Relaxed structures from a DFT study of these cases:
- an O vacancy with added N near the interface of amorphous Al2O3 on amorphous InGaZn4O7
- an O vacancy near the interface of amorphous Al2O3 on amorphous InGaZn4O7

They can include metastable forms and reference structures, such as a clean host or a free molecule. Learned potentials proposed many of the starting structures, and made any amorphous part.

A periodic cell (Al52Ga11In11NO154Zn44, charge +3, net moment 2 μB), relaxed in HSE06:
273
Lattice="11 0 0 0 11 0 0 0 25.5228" pbc="T T T"
Al 3.616 1.362 -0.001
Zn 3.54 4.393 0.054
O 8.542 7.77 0.149
Zn 0.548 1.362 0.195
O 5.506 3.937 0.176
Al 10.671 4.597 0.332
Zn 5.079 8.655 0.348
Zn 2.198 7.015 0.4
Zn 10.489 7.923 0.435
Ga 6.626 0.5 0.493
O 6.971 9.726 0.55
In 7.554 5.835 0.679
O 3.189 8.868 0.757
Zn 8.604 2.303 1.402
O 2.979 5.625 1.413
O 5.998 7.213 1.396
O 3.935 1.886 1.658
O 10.422 1.565 1.82
O 6.854 1.361 2.096
O 7.764 3.979 2.063
O 10.86 4.483 2.118
O 0.876 7.607 2.087
In 7.729 8.46 2.1
In 5.722 3.203 2.259
Zn 4.46 6.524 2.359
O 8.649 6.593 2.543
Zn 1.363 5.692 2.578
Zn 2.378 8.908 2.607
Zn 10.668 10.901 2.769
Ga 3.057 0.979 3.015
O 9.525 9.344 2.959
O 1.666 10.701 3.009
Zn 0.335 2.797 3.155
O 4.883 4.886 3.299
Zn 10.495 7.687 3.519
In 8.945 4.823 3.623
O 3.795 7.911 3.611
O 6.956 9.567 3.652
O 4.39 0.015 3.813
Zn 6.311 0.629 3.839
O 2.18 2.441 3.811
O 5.52 2.537 4.358
O 1.967 5.449 4.448
Zn 5.275 8.939 4.436
In 3.47 3.857 4.611
Ga 8.643 9.977 4.618
O 10.216 3.397 4.693
O 10.276 0.142 4.782
Zn 5.773 5.725 4.825
O 0.957 8.395 4.846
O 9.971 6.323 5.019
Zn 1.08 10.351 5.033
Zn 2.634 7.29 5.077
O 7.59 5.002 5.271
O 7.663 0.405 5.358
O 6.37 7.367 5.575
Zn 4.237 0.493 5.686
In 0.394 4.827 5.732
Zn 9.398 1.53 5.915
Ga 8.146 6.832 5.906
O 8.934 8.629 5.859
O 4.657 4.638 6.082
O 2.382 0.195 6.203
In 6.441 3.222 6.177
O 4.994 9.724 6.201
In 10.798 7.946 6.561
O 1.797 3.569 6.704
Zn 1.476 1.67 6.922
O 3.269 7.654 6.862
Zn 6.58 10.78 6.871
O 5.355 1.447 7.001
O 8.192 2.455 7.152
Zn 5.327 8.088 7.216
O 0.56 6.139 7.428
Zn 2.844 9.559 7.395
O 10.701 1.438 7.586
O 8.702 6.802 7.74
O 0.852 9.277 7.667
Zn 4.692 5.137 7.957
O 6.25 4.024 8.213
Zn 2.298 6.809 8.273
O 6.706 9.619 8.41
Zn 4.227 1.167 8.545
Ga 1.977 3.808 8.544
Zn 0.068 10.776 8.54
Zn 9.71 2.821 8.552
O 5.618 6.751 8.579
Zn 7.012 2.342 8.781
Zn 7.32 5.571 8.843
Zn 10.269 5.688 8.937
O 2.601 2.126 8.979
In 8.239 8.439 9.021
O 3.846 10.284 8.952
O 3.136 5.08 9.139
O 8.824 4.428 9.409
O 0.419 3.959 9.477
O 9.469 10.031 9.572
O 5.679 1.405 9.904
O 2.513 7.577 9.99
Zn 5.657 10.206 10.048
O 8.594 1.982 10.111
O 1.152 10.897 10.196
O 10.551 7.001 10.334
O 7.567 7.056 10.426
Zn 5.558 7.282 10.437
Ga 8.553 0.257 10.716
In 2.84 9.569 10.679
In 2.085 1.615 10.941
Ga 8.484 3.625 11.13
Zn 3.532 5.155 11.135
Ga 1.172 7.164 11.132
Zn 10.75 9.75 11.126
O 4.747 8.827 11.301
O 7.128 10.375 11.319
Ga 5.456 2.437 11.364
O 6.684 3.823 11.444
Zn 0.41 4.34 11.412
O 3.808 3.255 11.707
Zn 9.044 6.889 11.687
O 3.372 0.303 11.885
O 9.621 4.861 11.973
O 4.996 6.104 12.003
O 1.184 8.783 11.996
O 9.8 0.18 12.079
O 0.709 2.554 12.187
O 1.719 5.671 12.174
O 9.312 8.578 12.617
Zn 6.563 5.277 12.794
Zn 7.653 9.504 12.943
Ga 10.205 1.676 12.953
O 8.588 2.564 12.992
Zn 4.606 7.787 12.986
O 5.635 1.536 13.092
Al 4.067 0.567 13.449
Zn 10.954 8.797 13.575
Zn 4.32 3.335 13.698
O 8.027 6.108 13.798
Zn 9.784 5.274 13.883
O 2.857 7.503 13.925
Al 1.689 6.073 14.048
Ga 7.137 2.223 14.064
O 6.304 8.297 14.082
Zn 1.494 2.649 14.23
O 3.236 1.862 14.267
O 6.188 3.89 14.319
O 0.115 6.966 14.26
O 0.552 4.466 14.42
O 4.159 10.017 14.389
O 10.998 1.43 14.55
N 3.459 5.041 14.608
O 7.165 10.667 14.554
O 1.204 9.791 14.749
Al 2.754 8.942 14.928
Al 7.483 7.277 15.027
Al 5.771 9.723 15.201
Al 0.281 0.053 15.561
O 4.031 5.448 15.623
O 7.813 1.869 15.829
O 9.636 10.449 15.917
Al 8.033 0.149 15.983
Al 6.199 4.513 16.007
Al 10.894 7.043 16.018
O 8.968 7.836 15.956
O 6.484 6.269 16.112
O 1.541 6.041 16.207
O 1.861 3.178 16.263
Al 0.519 4.477 16.259
O 5.022 3.203 16.542
O 10.062 5.597 16.538
O 5.427 0.083 16.557
O 3.036 8.334 16.556
O 6.391 8.801 16.632
O 7.69 4.142 16.899
Al 9.61 9.084 17.031
O 0.853 0.537 17.075
Al 3.371 3.335 17.09
O 0.254 8.418 17.065
O 10.646 3.301 17.309
Al 3.087 6.361 17.389
Al 5.185 1.56 17.453
Al 1.023 2.147 17.51
Al 7.993 2.52 17.524
Al 8.685 5.395 17.611
Al 6.233 7.332 17.69
O 7.722 10.945 17.742
O 3.442 1.711 17.88
Al 1.864 8.725 17.852
Al 6.11 10.104 17.954
O 3.019 4.663 18.113
O 4.81 6.43 18.243
O 6.456 2.353 18.441
O 7.661 6.562 18.461
O 2.252 7.221 18.645
O 9.163 1.907 18.713
O 9.468 9.503 18.717
O 2.241 10.118 18.819
O 5.761 8.735 18.996
O 1.271 2.813 19.133
Al 9.039 0.202 19.239
O 5.116 0.271 19.175
Al 3.274 0.494 19.216
Al 10.363 3.265 19.161
O 9.151 4.612 19.15
Al 2.501 4.14 19.792
Al 5.83 3.166 19.861
O 6.412 4.793 20.047
Al 5.08 5.975 19.978
O 1.018 5.298 20.06
Al 9.977 8.572 20.092
O 4.032 3.087 20.17
Al 8.096 5.695 20.159
O 0.696 8.478 20.151
O 10.688 0.308 20.278
Al 1.916 6.993 20.356
O 9.208 7.092 20.409
Al 1.194 10.195 20.446
O 7.803 10.946 20.514
O 3.506 5.579 20.629
Al 4.94 8.656 20.565
Al 6.135 0.388 20.824
O 2.475 0.452 20.795
O 10.476 3.091 20.968
O 3.232 8.346 20.973
O 5.777 7.173 21.116
O 5.985 2.094 21.229
Al 0.476 4.45 21.482
O 9.497 9.242 21.647
O 5.27 10.045 21.559
Al 10.747 1.48 21.686
Al 4.341 2.612 21.917
O 2.135 3.829 21.939
O 8.37 5.584 21.997
O 1.778 6.641 22.133
Al 8.997 7.337 22.175
Al 8.409 10.541 22.23
O 0.931 10.126 22.364
O 9.231 1.175 22.531
Al 3.257 5.356 22.515
Al 2.348 0.345 22.595
O 3.978 1.138 22.779
O 4.695 4.104 22.823
Al 2.942 8.079 22.753
O 1.087 1.675 22.902
O 6.837 0.32 22.957
O 10.723 4.86 23.008
O 7.593 7.971 22.961
O 4.185 6.838 23.127
Al 5.949 7.23 23.054
O 10.416 7.527 23.239
O 7.518 3.41 23.394
Al 8.888 4.638 23.366
Al 10.6 9.34 23.383
Al 5.064 10.566 23.356
Al 7.872 1.689 23.542
O 3.247 9.846 23.453
Al 0.785 6.385 23.673
Al 1.639 3.289 23.76
O 8.948 9.969 23.89
Al 6.019 4.253 24.021
O 5.721 8.883 24.042
O 2.243 5.083 24.051
O 6.543 5.905 24.174
O 1.918 7.872 24.216
Al 7.682 8.9 24.532
O 3.038 2.757 24.705
Al 2.106 9.587 24.99
O 5.042 0.417 25.055
O 0.399 3.185 25.092
O 9.046 4.751 25.141
O 0.287 9.546 25.082
O 7.983 1.488 25.258
O 2.161 0.35 25.427
O 0.319 6.172 25.423
